Relaxed surfaces of CaSnSe2 (R-3m)

Miller indices refer to the conventional cell with roughly a = 4.2 Å, c = 20.6 Å. A slab's termination, or an adsorbate's site, needn't be the most stable one. Unless it was free, the lattice is the bulk crystal's, which may come from another functional.

A (0001) slab (4 Ca, 8 Se and 4 Sn atoms), relaxed in RPBE:
16
Lattice="4.3162 0 0 0 7.4758 0 0 0 29.2329" pbc="T T F"
Sn 0 0.241 7.913
Se 2.158 6.369 9.236
Se 0 2.416 9.42
Ca 0 4.953 11.03
Ca 2.158 1.271 11.07
Se 2.158 3.823 12.746
Se 0 7.383 12.786
Sn 2.158 6.192 14.478
Sn 0 2.53 14.755
Se 2.158 1.338 16.447
Se 0 4.899 16.487
Ca 2.158 3.769 18.203
Ca 0 7.45 18.163
Se 2.158 6.306 19.813
Se 0 2.352 19.997
Sn 2.158 1.005 21.32

A (0001) slab with H added as an adsorbate (8 Ca, 1 H, 16 Se and 8 Sn atoms), relaxed in RPBE with the first 26 atoms held:
33
Lattice="4.3162 7.4758 0 -4.3162 7.4758 0 0 0 29.2329" pbc="T T F"
Sn 0 0.241 6.663
Sn 0 7.717 6.663
Se -2.158 6.369 7.986
Se 2.158 6.369 7.986
Se 0 2.416 8.17
Se 0 9.892 8.17
Ca 0 4.953 9.78
Ca -2.158 8.747 9.82
Ca 2.158 8.747 9.82
Ca 0 12.429 9.78
Se -2.158 3.823 11.496
Se 2.158 3.823 11.496
Se 0 7.383 11.536
Se 0 14.859 11.536
Sn -2.158 6.192 13.228
Sn 2.158 6.192 13.228
Sn 0 2.53 13.505
Sn 0 10.006 13.505
Se 0 4.899 15.237
Se -2.158 8.814 15.197
Se 2.158 8.814 15.197
Se 0 12.375 15.237
Ca 0 7.45 16.913
Ca 0 14.926 16.913
Ca -2.158 3.769 16.953
Ca 2.158 3.769 16.953
Se -2.154 6.18 18.472
Se 2.16 6.412 18.623
Se 0.377 2.303 18.894
Se -0.379 9.781 18.888
Sn 2.156 8.888 19.541
Sn -2.155 8.159 20.271
H 2.154 8.624 21.28

A (0001) slab with H added as an adsorbate (8 Ca, 1 H, 16 Se and 8 Sn atoms, net moment 1 μB), relaxed in RPBE with the first 26 atoms held:
33
Lattice="4.3162 7.4758 0 -4.3162 7.4758 0 0 0 29.2329" pbc="T T F"
Sn 0 0.241 6.663
Sn 0 7.717 6.663
Se -2.158 6.369 7.986
Se 2.158 6.369 7.986
Se 0 2.416 8.17
Se 0 9.892 8.17
Ca 0 4.953 9.78
Ca -2.158 8.747 9.82
Ca 2.158 8.747 9.82
Ca 0 12.429 9.78
Se -2.158 3.823 11.496
Se 2.158 3.823 11.496
Se 0 7.383 11.536
Se 0 14.859 11.536
Sn -2.158 6.192 13.228
Sn 2.158 6.192 13.228
Sn 0 2.53 13.505
Sn 0 10.006 13.505
Se 0 4.899 15.237
Se -2.158 8.814 15.197
Se 2.158 8.814 15.197
Se 0 12.375 15.237
Ca 0 7.45 16.913
Ca 0 14.926 16.913
Ca -2.158 3.769 16.953
Ca 2.158 3.769 16.953
Se -0.001 2.504 18.541
Se -2.161 6.276 18.528
Se 2.162 6.279 18.529
Se -0.003 9.814 18.741
H 0.01 2.91 19.956
Sn -1.594 8.12 20.323
Sn 1.596 8.128 20.321

A (0001) slab with H added as an adsorbate (8 Ca, 1 H, 16 Se and 8 Sn atoms, net moment 0.2 μB), relaxed in RPBE with the first 26 atoms held:
33
Lattice="4.3162 7.4758 0 -4.3162 7.4758 0 0 0 29.2329" pbc="T T F"
Sn 0 0.241 6.663
Sn 0 7.717 6.663
Se -2.158 6.369 7.986
Se 2.158 6.369 7.986
Se 0 2.416 8.17
Se 0 9.892 8.17
Ca 0 4.953 9.78
Ca -2.158 8.747 9.82
Ca 2.158 8.747 9.82
Ca 0 12.429 9.78
Se -2.158 3.823 11.496
Se 2.158 3.823 11.496
Se 0 7.383 11.536
Se 0 14.859 11.536
Sn -2.158 6.192 13.228
Sn 2.158 6.192 13.228
Sn 0 2.53 13.505
Sn 0 10.006 13.505
Se 0 4.899 15.237
Se -2.158 8.814 15.197
Se 2.158 8.814 15.197
Se 0 12.375 15.237
Ca 0 7.45 16.913
Ca 0 14.926 16.913
Ca -2.158 3.769 16.953
Ca 2.158 3.769 16.953
Se 2.156 6.293 18.552
Se -0.001 2.338 18.701
Se 0.038 9.855 18.662
Se -2.137 6.253 19.002
H -0.649 6.151 19.151
Sn 2.138 8.619 20.022
Sn -2.111 9.016 20.156

A (0001) slab (8 Ca, 16 Se and 8 Sn atoms), relaxed in RPBE with the first 26 atoms held:
32
Lattice="4.3162 7.4758 0 -4.3162 7.4758 0 0 0 29.2329" pbc="T T F"
Sn 0 0.241 6.663
Sn 0 7.717 6.663
Se -2.158 6.369 7.986
Se 2.158 6.369 7.986
Se 0 2.416 8.17
Se 0 9.892 8.17
Ca 0 4.953 9.78
Ca -2.158 8.747 9.82
Ca 2.158 8.747 9.82
Ca 0 12.429 9.78
Se -2.158 3.823 11.496
Se 2.158 3.823 11.496
Se 0 7.383 11.536
Se 0 14.859 11.536
Sn -2.158 6.192 13.228
Sn 2.158 6.192 13.228
Sn 0 2.53 13.505
Sn 0 10.006 13.505
Se 0 4.899 15.237
Se -2.158 8.814 15.197
Se 2.158 8.814 15.197
Se 0 12.375 15.237
Ca 0 7.45 16.913
Ca 0 14.926 16.913
Ca -2.158 3.769 16.953
Ca 2.158 3.769 16.953
Se -2.158 6.303 18.563
Se 2.158 6.307 18.567
Se 0.005 2.34 18.744
Se -0.003 9.816 18.744
Sn -2.156 8.471 20.076
Sn 2.159 8.479 20.075
